Relaxed structures from a DFT study of interstitial H near the interface of amorphous SiO2 on amorphous InGaZnO4 (model 2)

They can include metastable forms and reference structures, such as a clean host or a free molecule. Learned potentials proposed many of the starting structures, and made any amorphous part.

A periodic cell (Ga20HIn20O150Si35Zn20, net moment 1 μB), relaxed in r2SCAN:
246
Lattice="11 0 0 0 11 0 0 0 26.7144" pbc="T T T"
O 6.983 1.452 0.146
In 8.414 5.797 0.106
O 3.515 9.036 0.145
In 10.98 9.019 0.053
Zn 9.02 1.148 0.226
O 7.247 3.955 0.536
Zn 10.723 3.502 0.608
O 6.712 6.912 0.741
O 6.779 9.487 0.904
Zn 5.891 0.184 0.987
O 9.73 10.528 0.983
Ga 2.534 10.499 1.083
Zn 2.648 7.545 1.232
O 9.711 7.781 1.268
Zn 2.35 2.535 1.708
O 3.95 6.228 1.675
O 4.211 0.049 1.779
O 9.538 2.394 1.792
O 1.426 9.162 1.802
O 1.018 4.054 2.001
O 1.596 0.834 2.122
O 9.077 5.312 2.104
In 8.479 9.219 2.259
Zn 10.54 0.712 2.445
Zn 10.688 6.554 2.363
In 7.884 3.428 2.582
In 5.709 6.657 2.584
O 1.477 6.819 2.93
O 3.528 3.305 2.951
In 2.83 5.224 3.167
O 6.592 1.987 3.352
O 7.46 7.636 3.448
Ga 4.55 10.255 3.442
O 8.937 10.81 3.539
O 6.741 5.06 3.636
Ga 1.615 8.571 3.63
O 3.52 8.75 3.697
In 0.045 3.599 3.78
Ga 8.477 5.974 3.841
O 6.348 10.188 3.753
Zn 4.809 2.387 4.017
Zn 1.906 0.77 4.169
O 0.197 1.635 4.28
Ga 7.355 0.66 4.425
O 9.132 4.053 4.408
O 4.423 6.244 4.409
O 10.048 6.741 4.424
O 3.817 0.618 4.473
O 0.893 9.997 4.606
O 1.528 4.635 5.061
Zn 6.878 8.669 5.1
Zn 10.092 0.101 5.155
Ga 5.725 5.133 5.319
Ga 3.707 7.698 5.445
O 1.783 7.772 5.535
O 4.562 3.641 5.587
O 8.626 1.326 5.655
O 5.026 8.992 5.951
Ga 2.76 3.656 6.112
In 0.235 6.325 6.109
O 6.644 6.716 6.119
O 8.281 9.56 6.109
O 6.157 0.959 6.22
In 9.027 3.227 6.415
O 7.025 4.204 6.412
In 4.299 0.028 6.47
O 2.473 1.827 6.456
Ga 1.078 9.465 6.455
O 0.003 10.973 6.939
O 3.968 6.678 7.035
O 9.544 5.285 7.135
Zn 7.833 0.361 7.281
Zn 6.131 2.676 7.275
Ga 7.725 5.772 7.315
O 2.679 9.871 7.256
Ga 0.904 1.47 7.449
O 10.848 8.316 7.439
O 10.871 2.982 7.453
Zn 5.565 7.745 7.484
Ga 9.024 8.812 7.578
O 2.797 4.142 7.885
O 7.994 2.255 8.136
O 1.051 6.105 8.184
Ga 2.958 5.964 8.369
O 8.171 7.376 8.367
Zn 3.375 2.389 8.542
O 4.428 0.578 8.552
Zn 10.993 4.51 8.644
O 8.355 10.102 8.791
O 5.276 3.03 9.029
O 1.729 1.469 9.14
O 7.189 5.186 9.062
O 5.392 8.712 9.067
Ga 0.643 7.812 9.221
In 3.51 9.686 9.167
O 2.563 7.729 9.555
Ga 8.594 2.679 9.8
O 4.146 5.733 9.834
Ga 8.705 6.149 9.817
Ga 5.641 4.647 9.891
O 0.522 9.581 10.029
Zn 9.827 10.538 10.01
O 9.958 1.481 10.143
O 9.488 4.363 10.17
O 10.305 7.075 10.235
In 7.036 8.91 10.29
In 5.249 1.251 10.383
Ga 0.663 1.995 10.515
O 1.045 3.818 10.799
O 3.509 10.675 11.035
O 7.351 2.123 11.088
Ga 3.701 7.103 11.124
O 7.865 7.078 11.191
O 6.098 10.578 11.325
O 4.026 2.808 11.363
O 8.738 9.719 11.53
Ga 2.62 4.003 11.718
O 5.917 4.673 11.746
In 1.576 10.152 11.74
H 4.746 3.344 11.773
Zn 10.545 4.679 11.918
O 5.306 7.852 11.876
O 0.937 1.147 12.107
O 2.993 5.74 12.27
In 9.652 7.93 12.251
O 2.724 8.325 12.254
In 7.634 0.376 12.439
Zn 7.055 3.366 12.657
In 4.421 9.671 12.737
O 10.803 6.303 12.844
In 6.664 6.397 12.785
Zn 1.463 7.119 13.177
O 0.326 9.054 13.329
O 6.218 1.861 13.489
O 2.422 3.536 13.483
O 8.084 4.763 13.547
O 10.31 3.469 13.613
O 8.158 7.578 13.838
O 2.44 10.53 13.797
O 8.983 0.751 13.852
In 0.904 2.103 13.933
O 5.608 10.503 14.194
In 3.414 5.129 14.321
O 5.262 6.234 14.43
Si 1.148 9.885 14.495
Si 9.173 4.121 14.598
Si 5.626 1.022 14.752
O 0.157 0.093 14.992
Si 9.515 0.002 15.148
O 2.137 6.577 15.101
O 4.167 1.587 15.206
O 8.96 9.513 15.331
Si 8.167 8.118 15.361
O 8.294 3.057 15.453
O 4.033 8.265 15.642
Si 5.298 7.255 15.725
O 1.639 2.447 15.772
O 9.865 5.036 15.762
O 6.605 8.159 15.815
O 1.459 8.995 15.801
O 6.593 1.175 16.061
Si 3.171 2.421 16.149
Si 2.522 7.822 16.084
O 3.862 4.007 16.176
O 9.185 0.806 16.501
Si 7.98 1.879 16.509
O 8.877 7.257 16.512
O 5.088 6.241 16.974
Si 9.406 5.856 17.09
Si 4.648 4.763 17.445
O 3.204 1.95 17.683
O 2.55 7.539 17.659
O 5.919 3.91 17.87
O 8.24 5.087 17.91
O 7.974 2.441 18.021
O 10.568 6.184 18.166
O 0.769 0.785 18.409
Si 7.402 3.855 18.529
O 3.631 4.848 18.668
Si 2.038 1.777 18.788
Si 2.576 7.932 19.229
O 1.412 3.193 19.253
O 9.885 9.776 19.252
O 2.994 9.467 19.488
Si 10.865 0.06 19.562
Si 10.856 6.553 19.727
O 1.128 7.539 19.806
O 2.903 1.095 19.98
O 3.647 7.052 20.04
O 7.373 3.895 20.137
Si 3.792 5.459 20.17
O 9.921 1.143 20.337
O 9.681 7.43 20.438
O 0.122 5.145 20.505
Si 2.561 10.625 20.548
Si 9.29 8.997 20.597
O 0.963 10.531 20.643
Si 1.258 3.99 20.657
O 5.252 5.24 20.744
O 7.696 9.062 20.947
O 2.647 4.741 21.045
Si 6.491 4.451 21.383
Si 9.386 0.601 21.78
O 0.98 2.857 21.776
O 9.817 9.989 21.827
O 7.763 0.55 21.872
O 3.189 10.51 22.001
O 5.873 3.233 22.242
Si 7.235 10.024 22.206
O 7.327 5.474 22.275
O 5.644 9.882 22.303
O 10.026 1.525 22.933
Si 4.408 10.614 23.032
Si 0.454 2.263 23.176
O 4.899 1.1 23.413
O 9.611 4.995 23.403
O 8.799 7.415 23.363
Si 8.254 5.888 23.533
Si 5.319 2.636 23.619
O 7.838 9.749 23.694
O 1.374 1.212 24.017
O 3.958 3.369 24.175
O 0.467 3.481 24.222
O 0.933 6.006 24.271
Si 8.86 8.681 24.375
O 3.893 9.912 24.38
Si 10.771 4.895 24.499
O 6.473 2.846 24.749
O 3.209 7.346 24.794
O 10.304 9.177 24.825
O 7.562 5.652 24.942
Si 2.049 6.373 25.385
O 5.575 8.31 25.448
Si 3.995 8.65 25.372
Si 1.204 1.259 25.645
Si 3.463 3.522 25.707
O 8.15 8.213 25.785
O 2.747 4.956 25.904
O 10.233 4.904 26.049
O 10.785 1.823 26.188
O 2.383 2.354 26.237
O 1.532 10.796 26.242
Si 6.374 2.918 26.372
Si 6.731 8.257 26.546
O 1.293 7.146 26.585
O 4.763 3.181 26.66

A periodic cell (Ga20HIn20O150Si35Zn20, charge -1), relaxed in r2SCAN:
246
Lattice="11 0 0 0 11 0 0 0 26.7144" pbc="T T T"
In 8.393 5.8 0.113
In 10.991 9.036 0.08
O 3.509 9.063 0.142
Zn 9.012 1.157 0.241
O 6.977 1.454 0.156
O 7.228 3.962 0.535
Zn 10.7 3.518 0.62
O 6.696 6.929 0.75
O 6.795 9.507 0.917
O 9.741 10.547 0.999
Zn 5.915 0.21 1.069
Ga 2.538 10.529 1.116
Zn 2.651 7.568 1.238
O 9.714 7.807 1.291
Zn 2.321 2.557 1.738
O 3.952 6.253 1.682
O 4.221 0.043 1.812
O 9.501 2.414 1.772
O 1.435 9.179 1.809
O 0.985 4.069 2.016
O 9.056 5.329 2.101
O 1.62 0.851 2.161
In 8.479 9.233 2.282
Zn 10.548 0.737 2.448
Zn 10.679 6.567 2.384
In 7.861 3.438 2.594
In 5.702 6.672 2.608
O 3.547 3.35 2.906
O 1.478 6.842 2.912
In 2.826 5.253 3.186
O 6.567 1.986 3.345
O 7.457 7.646 3.455
Ga 4.545 10.265 3.486
O 8.895 10.842 3.532
O 6.722 5.07 3.648
Ga 1.623 8.582 3.643
O 3.525 8.756 3.717
In 0.016 3.619 3.801
O 6.346 10.201 3.776
Ga 8.465 5.98 3.856
Zn 4.78 2.401 4.017
O 0.109 1.637 4.206
Zn 1.891 0.846 4.297
O 9.097 4.077 4.404
O 4.41 6.272 4.418
O 10.052 6.741 4.41
O 3.857 0.628 4.516
Ga 7.327 0.69 4.468
O 0.903 10.015 4.595
O 1.494 4.679 5.024
Zn 10.033 0.086 5.133
Zn 6.884 8.679 5.126
Ga 5.686 5.133 5.342
O 4.491 3.67 5.533
Ga 3.701 7.721 5.48
O 1.773 7.767 5.53
O 8.617 1.387 5.661
O 5.04 9.005 5.975
Ga 2.698 3.643 6.07
In 0.201 6.341 6.143
O 6.62 6.738 6.095
O 8.315 9.587 6.074
O 2.252 1.843 6.16
O 6.182 0.995 6.268
In 8.999 3.298 6.446
Ga 1.07 9.495 6.442
In 4.343 0.042 6.522
O 6.963 4.214 6.451
O 10.938 10.972 6.881
O 9.477 5.362 7.069
O 3.979 6.68 7.051
O 2.701 9.85 7.201
Zn 7.887 0.443 7.322
Ga 0.8 1.52 7.346
Ga 7.682 5.822 7.318
Zn 6.177 2.675 7.428
O 10.895 3.117 7.368
O 10.862 8.331 7.419
Zn 5.575 7.751 7.521
Ga 9.052 8.874 7.567
O 2.765 4.128 7.827
O 8.059 2.316 8.189
O 1.043 6.106 8.18
O 8.163 7.456 8.334
Ga 2.948 5.946 8.36
O 4.447 0.574 8.597
Zn 3.351 2.471 8.674
Zn 0.084 4.47 8.805
O 8.418 10.178 8.771
O 1.731 1.295 8.883
O 5.296 3.046 9.1
O 7.081 5.351 9.054
O 5.394 8.721 9.096
In 3.487 9.696 9.143
Ga 0.654 7.827 9.214
O 2.578 7.732 9.533
Ga 8.777 2.678 9.85
Ga 8.667 6.226 9.796
O 10.246 1.576 9.914
Ga 5.628 4.646 9.94
O 4.054 5.661 9.869
O 0.58 9.592 9.988
Zn 9.934 10.671 9.98
O 9.428 4.473 10.116
O 10.286 7.139 10.205
In 7.072 9.027 10.275
Ga 1.03 2.008 10.435
In 4.899 1.259 10.611
O 3.03 2.558 10.642
O 0.893 3.942 10.733
Ga 3.685 7.106 11.13
O 3.491 10.576 11.05
O 7.861 7.179 11.178
O 7.781 2.198 11.284
O 6.134 10.565 11.402
Ga 2.616 4.06 11.544
O 8.836 9.798 11.462
O 5.905 4.752 11.762
In 1.556 10.108 11.764
Zn 10.463 4.68 11.923
O 5.266 7.811 11.92
O 0.877 1.091 12.047
H 5.185 2.259 11.974
O 2.929 5.749 12.246
In 9.664 7.992 12.221
O 2.692 8.301 12.27
In 7.728 0.434 12.435
Zn 6.888 3.327 12.625
O 10.754 6.328 12.824
In 6.714 6.404 12.783
In 4.46 9.634 12.768
Zn 1.448 7.056 13.167
O 2.571 3.447 13.307
O 0.321 9.076 13.34
O 10.32 3.463 13.611
O 8.04 4.72 13.597
O 6.495 1.781 13.708
In 0.953 2.108 13.823
O 8.183 7.617 13.825
O 2.472 10.508 13.804
O 9.118 0.634 13.872
In 3.483 5.047 14.216
O 5.582 10.44 14.283
O 5.3 6.175 14.429
Si 1.187 9.858 14.512
Si 9.15 4.058 14.602
Si 5.718 0.943 14.845
O 0.246 0.05 15.102
O 2.19 6.469 15.066
O 4.26 1.583 15.221
Si 9.601 10.949 15.206
Si 8.197 8.097 15.368
O 9.022 9.467 15.427
O 8.33 2.982 15.504
O 1.704 2.488 15.648
O 4.058 8.189 15.64
Si 5.335 7.197 15.718
O 9.867 4.969 15.773
O 6.628 8.121 15.808
O 1.491 8.889 15.764
Si 2.55 7.719 16.046
Si 3.213 2.414 16.098
O 3.908 3.993 16.149
O 6.631 1.056 16.208
O 8.872 7.189 16.506
O 9.246 0.759 16.556
Si 8.024 1.807 16.563
O 5.159 6.199 16.988
Si 9.408 5.798 17.085
Si 4.69 4.722 17.427
O 3.171 1.942 17.634
O 2.558 7.454 17.631
O 5.94 3.845 17.88
O 8.25 5.047 17.935
O 8.023 2.396 18.073
O 10.568 6.145 18.167
O 0.76 0.771 18.389
Si 7.423 3.807 18.544
O 3.664 4.808 18.65
Si 2.034 1.76 18.755
O 1.411 3.169 19.25
Si 2.581 7.891 19.186
O 9.879 9.761 19.255
O 3 9.431 19.436
Si 10.868 0.041 19.544
Si 10.864 6.531 19.716
O 1.133 7.523 19.779
O 2.912 1.063 19.932
O 3.647 7.024 20.018
Si 3.811 5.433 20.143
O 7.382 3.866 20.157
O 9.944 1.128 20.339
O 9.698 7.412 20.444
O 0.144 5.133 20.512
Si 2.575 10.591 20.498
Si 9.305 8.979 20.604
O 0.978 10.498 20.609
Si 1.275 3.97 20.651
O 5.27 5.24 20.735
O 2.673 4.711 21.025
O 7.713 9.042 20.969
Si 6.498 4.445 21.384
Si 9.407 0.587 21.779
O 1.002 2.846 21.781
O 9.838 9.976 21.83
O 7.784 0.538 21.871
O 3.214 10.48 21.95
Si 7.254 10.016 22.218
O 5.863 3.242 22.254
O 7.333 5.474 22.276
O 5.664 9.878 22.316
O 10.04 1.519 22.931
Si 4.406 10.607 23.011
Si 0.464 2.263 23.181
O 4.876 1.102 23.386
O 9.616 5.002 23.406
O 8.8 7.417 23.377
Si 8.255 5.889 23.536
Si 5.303 2.633 23.621
O 7.857 9.755 23.708
O 1.378 1.216 24.032
O 3.946 3.365 24.184
O 0.467 3.487 24.218
O 0.941 6.01 24.279
Si 8.868 8.678 24.395
O 3.875 9.909 24.354
Si 10.774 4.902 24.503
O 6.459 2.828 24.753
O 3.221 7.352 24.806
O 10.311 9.17 24.847
O 7.556 5.647 24.942
Si 2.054 6.383 25.395
Si 3.994 8.67 25.376
O 5.579 8.349 25.459
Si 1.198 1.273 25.662
Si 3.456 3.527 25.719
O 8.148 8.208 25.797
O 2.752 4.967 25.913
O 10.226 4.917 26.048
O 10.775 1.838 26.19
O 2.369 2.372 26.247
O 1.531 10.816 26.268
Si 6.364 2.915 26.377
O 1.296 7.16 26.589
Si 6.729 8.277 26.563
O 4.756 3.179 26.663

A periodic cell (Ga20HIn20O150Si35Zn20, charge -1), relaxed in r2SCAN:
246
Lattice="11 0 0 0 11 0 0 0 26.7144" pbc="T T T"
In 8.375 5.77 0.073
O 3.528 9.094 0.148
In 10.992 9.068 0.082
Zn 9.015 1.186 0.246
O 6.974 1.455 0.189
O 7.222 3.965 0.549
Zn 10.719 3.539 0.625
O 6.696 6.917 0.726
O 6.839 9.502 0.908
O 9.753 10.586 1.005
Zn 5.915 0.173 1.052
Ga 2.542 10.563 1.114
Zn 2.665 7.608 1.254
O 9.74 7.87 1.326
O 3.967 6.289 1.692
O 4.226 0.071 1.813
O 9.514 2.443 1.768
Zn 2.333 2.588 1.76
O 1.447 9.215 1.813
O 1 4.102 2.02
O 9.065 5.363 2.075
O 1.628 0.882 2.165
In 8.504 9.283 2.308
Zn 10.701 6.589 2.36
Zn 10.559 0.78 2.459
In 7.889 3.467 2.612
In 5.724 6.705 2.6
O 3.551 3.384 2.937
O 1.493 6.874 2.916
In 2.847 5.295 3.203
O 6.595 2.046 3.402
O 7.47 7.679 3.452
Ga 4.559 10.299 3.492
O 8.915 10.906 3.547
O 6.745 5.114 3.643
Ga 1.623 8.621 3.643
O 3.527 8.797 3.722
In 0.06 3.663 3.825
Ga 8.491 6.018 3.835
O 6.367 10.238 3.751
Zn 4.798 2.445 4.033
O 0.137 1.679 4.222
Zn 1.91 0.881 4.302
O 9.136 4.118 4.4
O 4.436 6.32 4.425
O 10.075 6.772 4.401
O 3.874 0.665 4.517
Ga 7.346 0.72 4.495
O 0.906 10.056 4.602
O 1.536 4.719 5.039
Zn 6.886 8.716 5.117
Zn 10.057 0.141 5.162
Ga 5.721 5.195 5.34
O 1.781 7.806 5.524
Ga 3.707 7.765 5.479
O 4.527 3.723 5.568
O 8.642 1.429 5.705
O 5.045 9.052 5.966
O 8.358 9.6 6.016
Ga 2.731 3.684 6.112
In 0.222 6.394 6.14
O 6.63 6.798 6.134
O 6.206 0.998 6.244
O 2.312 1.872 6.182
O 7.046 4.29 6.388
Ga 1.081 9.536 6.444
In 4.33 0.091 6.534
In 9.036 3.356 6.458
O 10.996 0.034 6.912
O 9.513 5.435 7.098
O 3.974 6.721 7.058
O 2.707 9.855 7.215
Zn 6.176 2.734 7.252
O 10.94 3.163 7.329
Ga 7.707 5.871 7.337
Zn 7.903 0.54 7.369
Ga 0.867 1.575 7.373
O 10.866 8.383 7.416
Zn 5.558 7.807 7.518
Ga 9.053 8.901 7.522
O 2.623 4.185 7.865
O 8.03 2.411 8.22
O 1.07 6.207 8.197
Ga 2.976 5.973 8.379
O 8.168 7.528 8.392
O 4.443 0.555 8.589
O 5.203 3.336 8.72
Zn 0.206 4.502 8.749
O 8.437 10.219 8.726
Zn 3.42 2.596 8.787
O 1.823 1.47 8.94
O 7.185 5.348 9.073
O 5.401 8.734 9.118
Ga 0.687 7.875 9.22
In 3.48 9.715 9.164
O 2.616 7.753 9.605
O 10.222 1.53 9.663
Ga 8.754 6.208 9.817
Ga 8.8 2.698 9.867
Ga 5.659 4.648 9.876
O 4.072 5.665 9.895
Zn 10.021 10.615 9.889
O 0.737 9.659 9.955
O 9.561 4.467 10.115
O 10.307 7.221 10.21
In 7.181 8.948 10.169
Ga 0.853 2.017 10.373
H 6.53 1.933 10.457
In 5.029 1.127 10.597
O 1.044 3.874 10.704
O 3.56 2.643 10.79
Ga 3.657 7.088 11.149
O 3.575 10.612 11.114
O 7.893 7.127 11.207
O 8.948 9.777 11.371
O 6.237 10.371 11.448
O 8.399 2.264 11.619
Ga 2.739 4.028 11.559
O 6.04 4.619 11.698
In 1.61 10.174 11.823
O 0.797 1.125 11.943
O 5.277 7.651 11.91
Zn 10.568 4.593 11.956
In 7.836 0.389 12.325
O 2.881 5.769 12.255
In 9.639 7.956 12.257
O 2.743 8.394 12.372
Zn 7.067 3.278 12.65
In 4.648 9.502 12.678
In 6.717 6.288 12.787
O 10.774 6.292 12.789
Zn 1.42 7.124 13.167
O 6.16 1.695 13.304
O 2.57 3.473 13.322
O 0.263 9.063 13.307
O 10.416 3.375 13.605
In 1.102 2.009 13.811
O 8.062 4.576 13.774
O 8.164 7.468 13.862
O 1.995 10.918 13.912
O 8.28 10.774 14.17
In 3.367 5.103 14.266
O 5.176 10.492 14.331
O 5.231 6.168 14.434
Si 5.477 1.029 14.633
Si 0.873 9.961 14.553
Si 9.263 3.889 14.654
O 4.081 1.785 15.04
O 2.066 6.547 15.06
O 10.742 10.961 15.136
Si 8.094 7.798 15.445
Si 9.197 10.507 15.42
O 8.599 2.647 15.492
O 3.956 8.246 15.541
O 1.595 2.603 15.691
Si 5.224 7.254 15.676
O 6.53 8.17 15.725
O 1.408 9.008 15.733
O 9.967 4.801 15.835
O 9.18 8.931 15.8
O 6.385 1.292 15.962
Si 2.452 7.822 16
Si 3.122 2.511 16.089
O 3.822 4.083 16.203
Si 7.846 1.649 16.527
O 8.343 6.624 16.517
O 8.729 0.317 16.726
O 4.977 6.341 16.995
Si 9.409 5.589 17.133
Si 4.718 4.808 17.404
O 3.158 1.923 17.585
O 6.125 4.091 17.598
O 2.473 7.554 17.582
O 7.753 2.207 18.045
O 10.517 6.333 18.067
O 8.626 4.659 18.191
O 0.733 0.809 18.384
Si 7.396 3.69 18.527
Si 2.03 1.781 18.727
O 3.87 4.705 18.754
Si 2.552 7.932 19.146
O 1.434 3.205 19.211
O 9.88 9.793 19.26
O 2.976 9.463 19.433
Si 10.853 0.082 19.55
Si 10.829 6.587 19.65
O 1.124 7.541 19.773
O 2.91 1.093 19.907
O 3.653 7.041 19.9
O 7.09 3.77 20.1
Si 3.821 5.473 20.183
O 9.918 1.16 20.344
O 0.083 5.149 20.385
O 9.68 7.449 20.425
Si 2.568 10.629 20.491
Si 1.235 4.019 20.599
Si 9.296 9.014 20.603
O 0.97 10.559 20.617
O 2.599 4.806 20.994
O 5.194 5.363 20.973
O 7.705 9.082 20.973
Si 6.424 4.434 21.414
O 0.969 2.906 21.75
Si 9.405 0.616 21.795
O 9.836 10.005 21.834
O 7.784 0.564 21.918
O 3.219 10.52 21.936
O 7.435 5.38 22.209
Si 7.254 10.037 22.239
O 5.818 3.234 22.299
O 5.663 9.906 22.334
O 10.054 1.554 22.933
Si 4.391 10.616 23.02
Si 0.482 2.301 23.166
O 8.793 7.404 23.344
O 4.842 1.101 23.446
O 9.683 5.016 23.387
Si 8.293 5.857 23.493
Si 5.274 2.63 23.668
O 7.862 9.739 23.72
O 1.389 1.241 24.018
O 3.929 3.383 24.223
O 0.521 3.512 24.22
O 0.977 6.035 24.299
O 3.841 9.883 24.335
Si 8.878 8.651 24.381
Si 10.816 4.921 24.507
O 6.439 2.817 24.789
O 10.318 9.146 24.84
O 7.573 5.599 24.886
O 3.265 7.334 24.852
Si 2.074 6.396 25.433
Si 4.011 8.679 25.387
O 5.605 8.397 25.457
Si 1.194 1.292 25.65
Si 3.446 3.537 25.758
O 8.17 8.153 25.783
O 10.241 4.931 26.042
O 2.743 4.973 25.969
O 10.77 1.862 26.172
O 2.361 2.378 26.265
O 1.525 10.836 26.263
Si 6.351 2.908 26.411
O 1.307 7.188 26.61
Si 6.757 8.274 26.556
O 4.745 3.18 26.702

A periodic cell (Ga20HIn20O150Si35Zn20, charge -1), relaxed in r2SCAN:
246
Lattice="11 0 0 0 11 0 0 0 26.7144" pbc="T T T"
O 6.968 1.458 0.145
In 8.392 5.806 0.097
In 10.99 9.039 0.064
O 3.511 9.067 0.148
Zn 9.006 1.15 0.218
O 7.22 3.969 0.526
Zn 10.691 3.518 0.625
O 6.697 6.938 0.731
O 6.799 9.516 0.91
O 9.737 10.542 0.977
Zn 5.914 0.216 1.072
Ga 2.531 10.536 1.105
Zn 2.659 7.578 1.248
O 9.718 7.798 1.266
Zn 2.314 2.561 1.739
O 3.954 6.247 1.67
O 4.212 0.056 1.801
O 9.495 2.395 1.754
O 1.424 9.19 1.804
O 0.978 4.076 2.025
O 1.601 0.855 2.147
O 9.059 5.324 2.07
Zn 10.701 6.546 2.33
In 8.49 9.223 2.264
Zn 10.535 0.738 2.443
In 7.865 3.431 2.572
In 5.708 6.673 2.582
O 3.542 3.347 2.911
O 1.485 6.843 2.91
In 2.834 5.254 3.185
O 6.562 1.979 3.318
O 7.458 7.643 3.441
Ga 4.535 10.266 3.473
O 8.913 10.826 3.517
O 6.726 5.07 3.619
Ga 1.608 8.596 3.631
O 3.513 8.758 3.687
O 6.339 10.19 3.741
In 0.053 3.627 3.836
Ga 8.474 5.977 3.815
Zn 4.785 2.403 4.01
O 0.134 1.642 4.224
Zn 1.889 0.835 4.267
O 10.066 6.744 4.349
Ga 7.321 0.667 4.428
O 9.106 4.064 4.354
O 4.418 6.28 4.396
O 3.83 0.636 4.483
O 0.887 10.025 4.6
O 1.547 4.664 5.043
Zn 10.045 0.098 5.145
Zn 6.86 8.682 5.11
Ga 5.695 5.153 5.313
Ga 3.7 7.73 5.452
O 1.776 7.797 5.51
O 8.594 1.351 5.622
O 4.518 3.669 5.555
O 5.006 9.03 5.955
Ga 2.735 3.634 6.138
In 0.217 6.386 6.073
O 6.617 6.744 6.089
O 8.299 9.582 6.058
O 6.142 0.981 6.218
O 2.364 1.804 6.275
In 8.983 3.259 6.377
O 6.995 4.228 6.38
In 4.262 0.106 6.519
Ga 1.06 9.509 6.45
O 10.966 0.001 6.911
O 9.504 5.349 6.956
O 3.955 6.675 7.014
O 10.914 3.064 7.205
O 2.666 9.878 7.246
Zn 7.836 0.419 7.299
Zn 6.139 2.697 7.285
Ga 7.7 5.802 7.293
Ga 0.867 1.513 7.397
O 10.835 8.344 7.391
Zn 5.551 7.741 7.482
Ga 9.013 8.851 7.553
O 2.748 4.149 7.89
O 8.031 2.297 8.101
O 1.033 6.134 8.114
O 8.184 7.402 8.315
Ga 2.942 5.986 8.367
Zn 10.963 4.531 8.48
O 4.388 0.59 8.589
O 8.33 10.124 8.756
Zn 3.304 2.561 8.894
O 5.327 3.08 8.973
O 7.103 5.302 9.025
O 1.623 1.522 9.073
O 5.386 8.699 9.059
Ga 0.632 7.836 9.19
In 3.51 9.687 9.165
O 2.542 7.719 9.516
Ga 8.592 2.712 9.816
O 9.511 4.426 9.777
O 4.136 5.737 9.825
Ga 8.703 6.169 9.768
Ga 5.635 4.634 9.932
O 0.511 9.611 9.966
Zn 9.796 10.557 9.998
O 9.95 1.486 10.072
O 10.27 7.162 10.191
In 7.001 8.901 10.311
In 5.237 1.307 10.413
Ga 0.642 1.983 10.548
O 7.25 1.964 10.933
O 3.656 2.629 10.864
O 0.947 3.76 10.998
O 3.437 10.565 11.049
Ga 3.69 7.039 11.149
O 7.864 7.066 11.177
O 6.018 10.535 11.327
O 8.703 9.713 11.494
Ga 2.665 3.851 11.718
O 6.031 4.664 11.741
In 1.524 10.081 11.729
H 8.919 3.475 11.838
O 5.287 7.806 11.897
Zn 10.326 4.48 12.012
O 0.848 1.06 12.125
In 9.639 7.904 12.223
O 2.981 5.63 12.259
O 2.663 8.214 12.255
In 7.573 0.349 12.43
Zn 7.274 3.372 12.557
In 4.388 9.623 12.732
O 10.727 6.21 12.767
In 6.713 6.345 12.81
Zn 1.426 6.923 13.095
O 0.266 9.025 13.274
O 6.31 1.914 13.495
O 2.612 3.36 13.494
O 8.058 4.795 13.823
O 8.154 7.607 13.834
O 2.421 10.435 13.796
O 8.893 0.602 13.909
In 0.951 2.057 13.94
O 10.376 3.431 13.869
O 5.631 10.529 14.115
In 3.485 5.045 14.272
O 5.261 6.22 14.415
Si 1.103 9.805 14.462
Si 5.689 1.034 14.718
Si 9.196 4.103 14.767
O 0.147 0.027 14.993
O 2.154 6.454 15.07
O 4.228 1.556 15.214
Si 9.507 10.913 15.193
Si 8.133 8.074 15.381
O 9.034 9.4 15.459
O 8.343 3.031 15.636
O 3.984 8.225 15.615
Si 5.277 7.25 15.696
O 1.381 8.86 15.738
O 1.691 2.381 15.785
O 6.55 8.207 15.756
O 9.935 5.021 15.909
Si 2.481 7.726 16.032
O 6.626 1.105 16.06
Si 3.227 2.393 16.142
O 3.919 3.98 16.169
O 9.2 0.719 16.557
Si 7.995 1.791 16.581
O 8.668 7.126 16.563
O 5.116 6.24 16.96
Si 9.387 5.833 17.184
Si 4.701 4.751 17.424
O 2.51 7.498 17.625
O 3.255 1.955 17.693
O 5.979 3.916 17.863
O 7.923 2.302 18.117
O 8.355 4.965 18.077
O 10.541 6.319 18.211
O 0.792 0.81 18.409
Si 7.424 3.757 18.587
O 3.685 4.83 18.653
Si 2.073 1.794 18.779
Si 2.592 7.936 19.178
O 1.448 3.21 19.256
O 9.893 9.803 19.273
O 3.004 9.48 19.42
Si 10.886 0.085 19.557
Si 10.882 6.604 19.768
O 1.174 7.564 19.839
O 2.92 1.101 19.983
O 3.693 7.073 19.97
Si 3.833 5.483 20.134
O 7.337 3.789 20.195
O 9.957 1.176 20.343
O 0.151 5.171 20.502
O 9.735 7.477 20.527
Si 2.581 10.615 20.509
Si 9.321 9.04 20.633
O 0.984 10.528 20.625
Si 1.295 4.022 20.65
O 5.288 5.285 20.732
O 2.682 4.787 21.022
O 7.725 9.102 20.978
Si 6.478 4.444 21.397
Si 9.411 0.65 21.786
O 1.026 2.901 21.786
O 7.788 0.594 21.89
O 9.845 10.044 21.853
O 3.217 10.461 21.957
Si 7.264 10.068 22.231
O 5.795 3.272 22.266
O 7.348 5.456 22.271
O 5.675 9.917 22.333
O 10.047 1.589 22.93
Si 4.4 10.618 23.022
Si 0.484 2.307 23.18
O 4.838 1.12 23.401
O 9.633 5.03 23.408
O 8.774 7.436 23.361
Si 8.259 5.899 23.528
Si 5.263 2.65 23.634
O 7.871 9.792 23.717
O 1.384 1.24 24.024
O 3.912 3.382 24.201
O 0.494 3.519 24.23
O 0.945 6.04 24.286
Si 8.869 8.692 24.384
O 3.868 9.916 24.362
Si 10.785 4.926 24.51
O 6.432 2.843 24.752
O 3.229 7.354 24.817
O 10.322 9.16 24.829
O 7.558 5.653 24.931
Si 2.057 6.397 25.407
O 5.583 8.366 25.449
Si 3.996 8.678 25.381
Si 1.192 1.282 25.654
Si 3.438 3.539 25.739
O 8.152 8.223 25.787
O 2.736 4.978 25.937
O 10.233 4.928 26.053
O 10.765 1.844 26.172
O 2.355 2.38 26.262
O 1.529 10.823 26.254
Si 6.351 2.92 26.376
O 1.299 7.175 26.6
Si 6.733 8.291 26.551
O 4.744 3.186 26.674
